Relaxed structures from a DFT study of these cases:
- solid Ga(C7H13N2)(Me)2 (C7H13N2 has SMILES CN=C(C)C=C(C)[N-]C); molecular crystal, 2 formula units per primitive cell, hypothetical packing copied from the Al analogue
- gaseous Ga(C7H13N2)(Me)2 (C7H13N2 has SMILES CN=C(C)C=C(C)[N-]C); 2 formula units per primitive cell, hypothetical packing copied from the Al analogue

They can include metastable forms, forms that only their symmetry keeps from distorting, and reference structures, such as a clean host or a free molecule. Many lattices were held, and may come from another functional.

The crystal (GaC9H19N2), relaxed in rev-vdW-DF2 with the lattice free:
{"group": "Pmmn", "origin": 2, "cell": {"a": 7.384, "b": 9.201, "c": 7.984}, "sites": [["C", "2a", 0.25, 0.25, 0.1041], ["C", "4e", 0.25, 0.1118, 0.0273], ["C", "4e", 0.25, 0.5191, 0.1409], ["C", "4e", 0.25, 0.5563, 0.7951], ["C", "4f", 0.0224, 0.25, 0.5615], ["Ga", "2a", 0.25, 0.25, 0.6942], ["H", "2a", 0.25, 0.25, 0.2406], ["H", "4e", 0.25, 0.0135, 0.2733], ["H", "4e", 0.25, 0.5521, 0.6575], ["H", "4f", 0.1005, 0.75, 0.3608], ["H", "8g", 0.0173, 0.1536, 0.4795], ["H", "8g", 0.1289, 0.6184, 0.8342], ["H", "8g", 0.1298, 0.5878, 0.1183], ["N", "4e", 0.25, 0.0914, 0.862]]}

A free molecule (9 C, 1 Ga, 19 H and 2 N atoms), relaxed in rev-vdW-DF2:
31
pbc="F F F"
H 2.767 -0.728 0.882
H 3.096 -2.331 -0.561
H 2.331 -2.116 -2.156
H 1.658 -3.284 -1.011
H 2.936 0.745 2.483
H 2.1 2.296 2.209
H 1.428 1.127 3.354
H 0.233 -1.759 -3.037
H -1.428 -1.565 -2.435
H -0.446 -2.939 -1.881
H -0.019 3.061 1.733
H -1.634 2.371 1.459
H -0.698 1.882 2.889
H -0.507 2.093 -2.142
H -2.011 1.306 -2.687
H -2.077 2.565 -1.442
H -2.466 -1.311 1.194
H -3.409 -1.122 -0.307
H -3.475 0.137 0.939
C 1.761 -0.463 0.561
C 1.245 -1.218 -0.512
C 1.151 0.588 1.275
N 0.035 -1.036 -1.036
N -0.073 1.046 1.024
C 2.135 -2.294 -1.086
C 1.952 1.219 2.389
C -0.412 -1.867 -2.146
C -0.621 2.139 1.817
C -1.485 1.712 -1.809
C -2.806 -0.583 0.441
Ga -1.259 0.331 -0.401
